Relaxed surfaces of AlRe3O12 (R3)

Miller indices refer to the conventional cell with roughly a = 8.5 Å, c = 13.4 Å. A slab's termination, or an adsorbate's site, needn't be the most stable one. Unless it was free, the lattice is the bulk crystal's, which may come from another functional.

A (11-20) slab (3 Al, 36 O and 9 Re atoms), relaxed in r2SCAN with the first 28 atoms held:
48
Lattice="6.6427 0 0 2.6434 9.9409 0 0 0 29.6268" pbc="T T F"
O 2.462 8.577 11.464
O 6.872 1.248 11.552
O 2.971 1.943 11.722
O 4.877 4.296 12.062
Re 1.486 2.003 12.543
O 4.355 6.855 12.85
Re 8.25 8.094 12.928
O 6.711 8.788 12.866
O 1.09 3.653 13.019
O 8.062 6.341 13.075
Re 4.625 5.276 13.415
O 1.659 1.097 13.959
O 3.182 4.695 14.259
O 2.378 8.702 14.314
Al 7.945 4.949 14.363
O 6.082 5.195 14.403
O 1.141 3.606 15.668
O 8.194 6.218 15.756
O 4.293 6.913 15.926
O 6.199 9.266 16.266
Re 2.808 6.973 16.747
O 3.034 1.885 17.054
Re 6.928 3.124 17.132
O 5.389 3.818 17.069
O 2.412 8.624 17.223
O 6.741 1.371 17.279
Re 3.303 0.306 17.619
O 2.981 6.067 18.163
O 0.957 3.397 7.273
O 5.963 8.808 7.702
O 3.116 1.468 8.426
Re 6.833 2.998 8.733
O 5.33 3.788 8.79
O 6.592 1.198 8.865
Re 5.869 9.84 9.03
O 4.354 9.47 9.903
O 7.385 9.67 9.959
O 1.137 3.529 10.067
Al 6.575 0.043 10.237
O 4.483 9.546 18.341
Al 6.62 0.017 18.436
O 1.037 3.753 18.505
O 4.78 0.119 18.58
O 2.844 1.633 19.869
O 0.203 0.507 20.123
Re 1.715 0.994 21.009
O 5.044 9.582 21.77
O 1.352 2.167 22.176

A (11-20) slab (3 Al, 36 O and 9 Re atoms), relaxed in r2SCAN with the first 29 atoms held:
48
Lattice="6.6427 0 0 2.6434 9.9409 0 0 0 29.8936" pbc="T T F"
O 8.194 6.218 11.464
O 4.293 6.913 11.634
O 6.199 9.266 11.974
Re 2.808 6.973 12.455
O 3.034 1.885 12.762
Re 6.928 3.124 12.84
O 5.389 3.818 12.777
O 2.412 8.624 12.931
O 6.741 1.371 12.986
Re 3.303 0.306 13.327
O 2.981 6.067 13.871
O 1.056 3.732 14.226
O 4.504 9.665 14.171
O 4.76 0.225 14.315
Al 9.266 9.92 14.275
O 2.462 8.577 15.579
O 6.872 1.248 15.668
O 2.971 1.943 15.838
O 4.877 4.296 16.177
Re 1.486 2.003 16.659
O 4.355 6.855 16.966
Re 8.25 8.094 17.043
O 6.711 8.788 16.981
O 1.09 3.653 17.135
O 8.062 6.341 17.19
Re 4.625 5.276 17.531
O 1.659 1.097 18.075
O 3.182 4.695 18.375
O 2.378 8.702 18.43
O 2.332 1.455 7.171
O 4.796 4.923 7.478
O 4.694 7.356 8.585
Re 2.315 2.081 8.749
O 1.397 3.647 8.788
Re 4.727 5.715 8.96
O 3.917 2.392 9.275
O 3.149 5.3 9.694
O 1.594 0.953 9.812
O 6.276 5.386 9.805
Al 1.373 4.87 10.103
O 1.193 3.62 11.408
Al 7.96 4.965 18.389
O 6.088 5.192 18.494
O 1.376 4.998 20.124
O 5.529 5.787 21.352
Re 7.047 5.079 21.678
O 6.807 3.507 22.28
O 7.872 6.016 22.828

A (10-11) slab (2 Al, 24 O and 6 Re atoms), relaxed in r2SCAN with the first 13 atoms held:
32
Lattice="6.6427 0 0 -1.3217 6.5098 0 0 0 27.675" pbc="T T F"
O 2.287 1.542 11.825
O 4.265 3.898 11.9
Re 5.035 2.539 12.566
O -0.068 3.028 13.062
O 2.34 5.451 13.68
O 4.18 1.961 13.995
Re 2.513 5.229 15.346
O 3.77 4.013 15.615
O 2.138 1.883 15.774
Al 4.019 2.145 15.859
O 1.028 4.653 15.934
O 4.231 0.287 16.048
O 5.882 2.358 15.987
O 3.761 4.078 7.006
Re 3.948 4.023 8.687
O 5.126 2.714 9.01
O 4.329 5.696 9.198
O 2.455 3.548 9.334
O 3.508 0.685 9.406
O 0.579 1.194 9.539
Al 5.368 0.966 9.648
Re 2.033 0.645 10.41
O 0.429 5.557 10.867
O 5.252 1.196 11.387
Re 0.681 1.702 16.779
O 0.416 0.051 17.013
O 3.908 2.356 17.688
O 2.808 4.954 18.102
O 0.91 2.41 18.292
Re 3.755 3.72 18.848
O 5.3 4.351 19.19
O 3.046 3.213 20.309

A (21-31) slab (4 Al, 48 O and 12 Re atoms), relaxed in r2SCAN with the first 37 atoms held:
64
Lattice="6.6427 0 0 -2.6775 15.4926 0 0 0 28.9649" pbc="T T F"
Re 0.625 13.763 11.526
O 4.063 14.88 11.487
O 4.293 5.089 11.689
Re 0.286 1.115 11.822
O 5.389 1.8 11.95
O -0.817 12.974 12.181
Al 3.945 13.191 12.35
Re 2.808 4.924 12.496
O 2.083 13.417 12.455
O -0.444 7.262 12.655
O 3.784 11.544 13.241
O 1.056 1.324 13.321
O 2.412 6.383 13.402
O 2.981 3.668 13.613
O 4.195 14.034 14.035
O -0.966 9.511 14.108
Re -0.696 7.838 14.223
O 2.741 8.956 14.185
O 0.294 14.657 14.387
Re 2.929 10.683 14.519
O 1.39 11.367 14.647
O 4.504 7.049 14.878
Al 2.624 7.266 15.047
O 0.761 7.492 15.152
Re -1.192 14.492 15.193
O 4.877 1.337 15.352
O 2.462 5.619 15.938
O 3.7 10.892 16.018
O 1.09 0.459 16.099
O -1.018 13.236 16.31
O 2.873 8.11 16.732
O 4.355 3.586 16.805
Re 4.625 1.913 16.921
O 1.42 3.031 16.882
O -1.028 8.732 17.084
Re 1.607 4.758 17.217
O 0.068 5.443 17.345
O 4.618 3.21 7.065
O 2.278 7.656 7.768
O 4.426 5.552 8.417
Re 4.52 3.882 8.611
O 1.216 5.147 8.756
Re 1.488 6.919 9.08
O 3.003 3.303 9.349
O 0.002 7.709 9.32
O 6.022 3.456 9.471
Al 1.214 3.697 9.809
O 0.871 13.205 9.951
O 1.129 1.95 10.513
O 2.433 7.071 10.504
O 1.465 4.436 11.415
O 0.356 15.432 11.408
O 3.155 1.032 17.395
Al 1.304 1.435 17.645
O 6.108 1.452 17.776
Re 4.15 8.476 17.946
O 2.354 4.955 18.713
O 3.742 9.858 18.852
O 4.348 7.154 18.999
O 1.543 1.442 19.393
O 4.199 2.548 19.365
Re 3.067 1.692 20.357
O 3.728 0.189 20.78
O 2.744 2.574 21.763

A (3-1-21) slab (4 Al, 48 O and 12 Re atoms), relaxed in r2SCAN with the first 42 atoms held:
64
Lattice="6.6427 0 0 2.6775 15.4926 0 0 0 29.7409" pbc="T T F"
Re 2.513 9.861 11.566
O 2.909 11.579 11.556
Re 6.017 13.248 11.615
O 5.587 1.297 11.679
O 2.579 14.181 12.232
O 3.77 8.865 12.315
O 7.671 9.58 12.34
O 6.286 14.614 12.587
O 3.662 3.448 12.655
O 5.765 11.937 12.651
Re 6.357 0.336 12.849
O 1.254 0.987 13.097
O 2.138 6.993 13.342
Al 4.019 7.266 13.311
O 5.882 7.514 13.339
Re 3.835 3.936 14.263
O 4.231 5.654 14.253
Re 7.339 7.323 14.312
O 5.502 0.403 14.389
O 2.943 10.865 14.377
O 3.901 8.256 14.929
O 5.091 2.941 15.012
O 2.35 3.656 15.038
O 7.087 6.013 15.349
O 7.608 8.69 15.285
O 7.661 13.016 15.352
Re 3.714 9.904 15.546
O 5.253 10.555 15.794
O 3.46 1.068 16.039
Al 5.341 1.342 16.008
O 0.561 1.589 16.037
Re 2.018 1.399 17.01
Re 7.834 13.504 16.961
O 8.23 15.222 16.951
O 4.265 4.94 17.074
O 2.859 9.971 17.086
O 5.223 2.331 17.626
O 2.448 12.509 17.71
O 6.349 13.224 17.735
O 1.766 0.088 18.046
O 2.287 2.765 17.982
Re 5.035 3.979 18.244
O 7.074 14.065 7.242
O 5.45 1.026 7.969
Re 7.684 14.982 8.536
O 2.476 14.138 9.26
O 6.467 15.137 9.746
O 2.332 9.352 9.967
O 4.54 13.323 10.633
O 7.483 12.777 10.726
Al 2.697 13.214 10.756
O 6.587 4.643 18.492
Al 2.742 11.016 18.687
O 7.609 10.418 18.834
O 4.569 10.614 18.826
O 4.196 4.021 19.722
O 8.178 14.284 19.711
Re 6.089 10.552 19.772
O 2.731 11.744 20.308
O 5.999 9.216 20.792
O 6.188 11.912 20.757
Re 2.47 13.457 20.895
O 3.968 14.235 21.061
O 8.319 13.463 22.393
